Relaxed crystal structures

In7Ge3 (I4/mmm), relaxed in r2SCAN:
{"group": "I4/mmm", "cell": {"a": 4.546, "c": 24.613}, "sites": [["In", "2a", 0, 0, 0], ["In", "4d", 0, 0.5, 0.25], ["In", "8g", 0, 0.5, 0.0956], ["Ge", "2b", 0, 0, 0.5], ["Ge", "4e", 0, 0, 0.1763]]}

In7Ge3 (P-3), relaxed in r2SCAN:
{"group": "P-3", "cell": {"a": 7.021, "c": 47.877}, "sites": [["Ge", "2c", 0, 0, 0.0258], ["Ge", "2d", "1/3", "2/3", 0.0254], ["Ge", "2d", "1/3", "2/3", 0.974], ["Ge", "6g", 0.6653, -0.0015, 0.0426], ["Ge", "6g", 0.667, -0.0004, 0.0941], ["Ge", "6g", 0.3346, 0.0015, 0.112], ["In", "2d", "1/3", "2/3", 0.1598], ["In", "6g", 0.7999, 0.7108, 0.1669], ["In", "2d", "1/3", "2/3", 0.7919], ["In", "6g", 0.2227, 0.362, 0.2174], ["In", "2c", 0, 0, 0.2634], ["In", "6g", 0.4776, 0.0272, 0.2678], ["In", "2d", "1/3", "2/3", 0.3157], ["In", "6g", 0.8715, 0.6813, 0.3197], ["In", "2d", "1/3", "2/3", 0.6301], ["In", "6g", 0.1459, 0.3461, 0.3711], ["In", "2c", 0, 0, 0.421], ["In", "6g", 0.5269, 0.0035, 0.423], ["In", "2d", "1/3", "2/3", 0.4746], ["In", "6g", 0.811, 0.6705, 0.4741]]}

In7Ge3 (P21/m), relaxed in r2SCAN:
{"group": "P2_1/m", "cell": {"a": 4.028, "b": 4.12, "c": 123.317, "beta": 89.85}, "sites": [["Ge", "2e", -0.0004, 0.25, 0.0056], ["Ge", "2e", 0.4986, 0.25, 0.0171], ["Ge", "2e", 0.4978, 0.75, 0.0284], ["Ge", "2e", -0.0032, 0.75, 0.0399], ["Ge", "2e", -0.004, 0.25, 0.0512], ["Ge", "2e", 0.495, 0.25, 0.0627], ["Ge", "2e", 0.4944, 0.75, 0.0739], ["Ge", "2e", -0.0066, 0.75, 0.0855], ["Ge", "2e", -0.0074, 0.25, 0.0967], ["Ge", "2e", 0.4916, 0.25, 0.1082], ["Ge", "2e", 0.4939, 0.75, 0.1196], ["Ge", "2e", -0.0069, 0.75, 0.1312], ["In", "2e", -0.0514, 0.25, 0.1449], ["In", "2e", 0.4674, 0.75, 0.1562], ["In", "2e", 0.0123, 0.25, 0.1699], ["In", "2e", 0.5588, 0.75, 0.1817], ["In", "2e", 0.1702, 0.25, 0.1958], ["In", "2e", 0.7327, 0.75, 0.2081], ["In", "2e", 0.317, 0.25, 0.2217], ["In", "2e", 0.8738, 0.75, 0.2341], ["In", "2e", 0.449, 0.25, 0.2474], ["In", "2e", 1.0089, 0.75, 0.2601], ["In", "2e", 0.5786, 0.25, 0.2733], ["In", "2e", 1.1421, 0.75, 0.2862], ["In", "2e", -0.2891, 0.25, 0.2993], ["In", "2e", 0.2749, 0.75, 0.3121], ["In", "2e", -0.1567, 0.25, 0.3252], ["In", "2e", 0.4099, 0.75, 0.338], ["In", "2e", -0.0205, 0.25, 0.351], ["In", "2e", 0.5468, 0.75, 0.3639], ["In", "2e", 0.1163, 0.25, 0.3769], ["In", "2e", 0.6835, 0.75, 0.3898], ["In", "2e", 0.2507, 0.25, 0.4028], ["In", "2e", 0.8171, 0.75, 0.4158], ["In", "2e", 0.3821, 0.25, 0.4287], ["In", "2e", 0.9485, 0.75, 0.4417], ["In", "2e", 0.5135, 0.25, 0.4546], ["In", "2e", 1.0818, 0.75, 0.4677], ["In", "2e", 0.6471, 0.25, 0.4805], ["In", "2e", 1.2169, 0.75, 0.4936]]}

In7Ge3 (P2/m), relaxed in r2SCAN:
{"group": "P2/m", "cell": {"a": 5.894, "b": 3.956, "c": 88.929, "beta": 94.78}, "sites": [["Ge", "2m", 0.1387, 0, 0.0112], ["Ge", "2n", 0.3895, 0.5, 0.0112], ["Ge", "2m", 0.9177, 0, 0.0337], ["Ge", "2n", 0.6669, 0.5, 0.0337], ["Ge", "2m", 0.1952, 0, 0.0562], ["Ge", "2n", 0.4459, 0.5, 0.0561], ["Ge", "2m", 0.9738, 0, 0.0786], ["Ge", "2n", 0.7238, 0.5, 0.0786], ["Ge", "2m", 0.254, 0, 0.101], ["Ge", "2n", 0.5008, 0.5, 0.1009], ["Ge", "2m", 1.0279, 0, 0.123], ["Ge", "2n", 0.7821, 0.5, 0.123], ["In", "2m", 0.2125, 0, 0.1514], ["In", "2n", 0.6083, 0.5, 0.1498], ["In", "2m", 0.592, 0, 0.1769], ["In", "2n", 1.0284, 0.5, 0.1734], ["In", "2m", 0.9781, 0, 0.202], ["In", "2n", 0.4148, 0.5, 0.1998], ["In", "2m", 0.3714, 0, 0.2275], ["In", "2n", 0.8209, 0.5, 0.2255], ["In", "2m", 0.7644, 0, 0.2532], ["In", "2n", 0.2184, 0.5, 0.2517], ["In", "2m", 0.1575, 0, 0.2792], ["In", "2n", 0.619, 0.5, 0.2777], ["In", "2m", 0.5491, 0, 0.3052], ["In", "2n", 1.0144, 0.5, 0.3038], ["In", "2m", 0.9425, 0, 0.3312], ["In", "2n", 0.4112, 0.5, 0.3301], ["In", "2m", 0.336, 0, 0.3572], ["In", "2n", 0.8106, 0.5, 0.3562], ["In", "2m", 0.73, 0, 0.3833], ["In", "2n", 0.2087, 0.5, 0.3826], ["In", "2m", 0.1231, 0, 0.4093], ["In", "2n", 0.6073, 0.5, 0.4086], ["In", "2m", 0.5174, 0, 0.4352], ["In", "2n", 1.0044, 0.5, 0.4348], ["In", "2m", 0.9099, 0, 0.4612], ["In", "2n", 0.4028, 0.5, 0.4608], ["In", "2m", 0.3038, 0, 0.487], ["In", "2n", 0.8005, 0.5, 0.487]]}

In7Ge3 (I-4m2), relaxed in r2SCAN:
{"group": "I-4m2", "cell": {"a": 4.352, "c": 29.769}, "sites": [["Ge", "2a", 0, 0, 0], ["Ge", "4e", 0, 0, 0.6046], ["In", "4f", 0, 0.5, 0.0505], ["In", "4f", 0, 0.5, 0.846], ["In", "4f", 0, 0.5, 0.1935], ["In", "2d", 0, 0.5, 0.75]]}

In7Ge3 (P-3m1), relaxed in r2SCAN:
{"group": "P-3m1", "cell": {"a": 3.926, "c": 157.936}, "sites": [["Ge", "2c", 0, 0, 0.0078], ["Ge", "2d", "1/3", "2/3", 0.0131], ["Ge", "2d", "1/3", "2/3", 0.0287], ["Ge", "2d", "2/3", "1/3", 0.0341], ["Ge", "2d", "2/3", "1/3", 0.0496], ["Ge", "2c", 0, 0, 0.055], ["Ge", "2c", 0, 0, 0.0705], ["Ge", "2d", "1/3", "2/3", 0.0759], ["Ge", "2d", "1/3", "2/3", 0.0915], ["Ge", "2c", 0, 0, 0.0969], ["Ge", "2c", 0, 0, 0.1124], ["Ge", "2d", "2/3", "1/3", 0.1179], ["In", "2d", "2/3", "1/3", 0.1347], ["In", "2d", "1/3", "2/3", 0.1473], ["In", "2c", 0, 0, 0.1607], ["In", "2d", "2/3", "1/3", 0.174], ["In", "2d", "1/3", "2/3", 0.1873], ["In", "2c", 0, 0, 0.2007], ["In", "2d", "2/3", "1/3", 0.214], ["In", "2d", "1/3", "2/3", 0.2273], ["In", "2c", 0, 0, 0.2406], ["In", "2d", "2/3", "1/3", 0.2538], ["In", "2d", "1/3", "2/3", 0.2672], ["In", "2c", 0, 0, 0.2804], ["In", "2d", "2/3", "1/3", 0.2938], ["In", "2d", "1/3", "2/3", 0.3071], ["In", "2c", 0, 0, 0.3204], ["In", "2d", "2/3", "1/3", 0.3337], ["In", "2d", "1/3", "2/3", 0.347], ["In", "2c", 0, 0, 0.3603], ["In", "2d", "2/3", "1/3", 0.3736], ["In", "2d", "1/3", "2/3", 0.3869], ["In", "2c", 0, 0, 0.4002], ["In", "2d", "2/3", "1/3", 0.4135], ["In", "2d", "1/3", "2/3", 0.4268], ["In", "2c", 0, 0, 0.4401], ["In", "2d", "2/3", "1/3", 0.4534], ["In", "2d", "1/3", "2/3", 0.4667], ["In", "2c", 0, 0, 0.48], ["In", "2d", "2/3", "1/3", 0.4933]]}

In7Ge3 (P-3m1), relaxed in PBEsol:
{"group": "P-3m1", "cell": {"a": 3.89, "c": 157.715}, "sites": [["Ge", "2c", 0, 0, 0.0078], ["Ge", "2d", "1/3", "2/3", 0.0133], ["Ge", "2d", "1/3", "2/3", 0.0288], ["Ge", "2d", "2/3", "1/3", 0.0343], ["Ge", "2d", "2/3", "1/3", 0.0499], ["Ge", "2c", 0, 0, 0.0554], ["Ge", "2c", 0, 0, 0.0709], ["Ge", "2d", "1/3", "2/3", 0.0764], ["Ge", "2d", "1/3", "2/3", 0.092], ["Ge", "2c", 0, 0, 0.0976], ["Ge", "2c", 0, 0, 0.1132], ["Ge", "2d", "2/3", "1/3", 0.1188], ["In", "2d", "2/3", "1/3", 0.1356], ["In", "2d", "1/3", "2/3", 0.1483], ["In", "2c", 0, 0, 0.1616], ["In", "2d", "2/3", "1/3", 0.1749], ["In", "2d", "1/3", "2/3", 0.1881], ["In", "2c", 0, 0, 0.2015], ["In", "2d", "2/3", "1/3", 0.2147], ["In", "2d", "1/3", "2/3", 0.228], ["In", "2c", 0, 0, 0.2413], ["In", "2d", "2/3", "1/3", 0.2545], ["In", "2d", "1/3", "2/3", 0.2678], ["In", "2c", 0, 0, 0.281], ["In", "2d", "2/3", "1/3", 0.2943], ["In", "2d", "1/3", "2/3", 0.3076], ["In", "2c", 0, 0, 0.3209], ["In", "2d", "2/3", "1/3", 0.3341], ["In", "2d", "1/3", "2/3", 0.3474], ["In", "2c", 0, 0, 0.3607], ["In", "2d", "2/3", "1/3", 0.3739], ["In", "2d", "1/3", "2/3", 0.3872], ["In", "2c", 0, 0, 0.4005], ["In", "2d", "2/3", "1/3", 0.4138], ["In", "2d", "1/3", "2/3", 0.427], ["In", "2c", 0, 0, 0.4403], ["In", "2d", "2/3", "1/3", 0.4536], ["In", "2d", "1/3", "2/3", 0.4668], ["In", "2c", 0, 0, 0.4801], ["In", "2d", "2/3", "1/3", 0.4934]]}

In7Ge3 (P-3), relaxed in PBEsol:
{"group": "P-3", "cell": {"a": 6.802, "c": 49.662}, "sites": [["Ge", "2c", 0, 0, 0.0248], ["Ge", "2d", "1/3", "2/3", 0.0244], ["Ge", "2d", "1/3", "2/3", 0.975], ["Ge", "6g", 0.6657, -0.0015, 0.0421], ["Ge", "6g", 0.6692, 0.0021, 0.0917], ["Ge", "6g", 0.3339, -0.0019, 0.1105], ["In", "2d", "1/3", "2/3", 0.1564], ["In", "6g", 0.8315, 0.6709, 0.1618], ["In", "2d", "1/3", "2/3", 0.7876], ["In", "6g", 0.168, 0.343, 0.2124], ["In", "2c", 0, 0, 0.2634], ["In", "6g", 0.4992, 0.0021, 0.2652], ["In", "2d", "1/3", "2/3", 0.3175], ["In", "6g", 0.8373, 0.67, 0.3172], ["In", "2d", "1/3", "2/3", 0.6311], ["In", "6g", 0.1659, 0.3332, 0.3696], ["In", "2c", 0, 0, 0.4217], ["In", "6g", 0.5015, 0.0013, 0.4215], ["In", "2d", "1/3", "2/3", 0.4736], ["In", "6g", 0.8325, 0.6665, 0.4738]]}

In7Ge3 (C2/m), relaxed in r2SCAN:
{"group": "C2/m", "cell": {"a": 6.908, "b": 12.086, "c": 37.742, "beta": 90.67}, "sites": [["In", "4i", 0.069, 0, 0.3266], ["In", "4i", 0.116, 0, 0.5955], ["In", "4i", 0.1827, 0, 0.7436], ["In", "4i", 0.2372, 0, 0.2127], ["In", "4i", 0.3424, 0, 0.3957], ["In", "4i", 0.4212, 0, 0.831], ["In", "4i", 0.378, 0, 0.666], ["In", "8j", -0.0399, 0.1334, 0.1674], ["In", "8j", 0.1181, 0.246, 0.3334], ["In", "8j", 0.1084, 0.3765, 0.4625], ["In", "8j", 0.1344, 0.1259, 0.4671], ["In", "8j", 0.1362, 0.2489, 0.5978], ["In", "8j", 0.1271, 0.3628, 0.7239], ["In", "8j", 0.1568, 0.2847, 0.2189], ["Ge", "4i", 0.1646, 0, 0.9259], ["Ge", "4i", 0.1682, 0, 0.9905], ["Ge", "4i", 0.4911, 0, 0.9013], ["Ge", "8j", 0.0025, 0.1642, 0.0979], ["Ge", "8j", 0.1614, 0.3334, 0.9227], ["Ge", "8j", 0.1657, 0.3326, 0.9884]]}
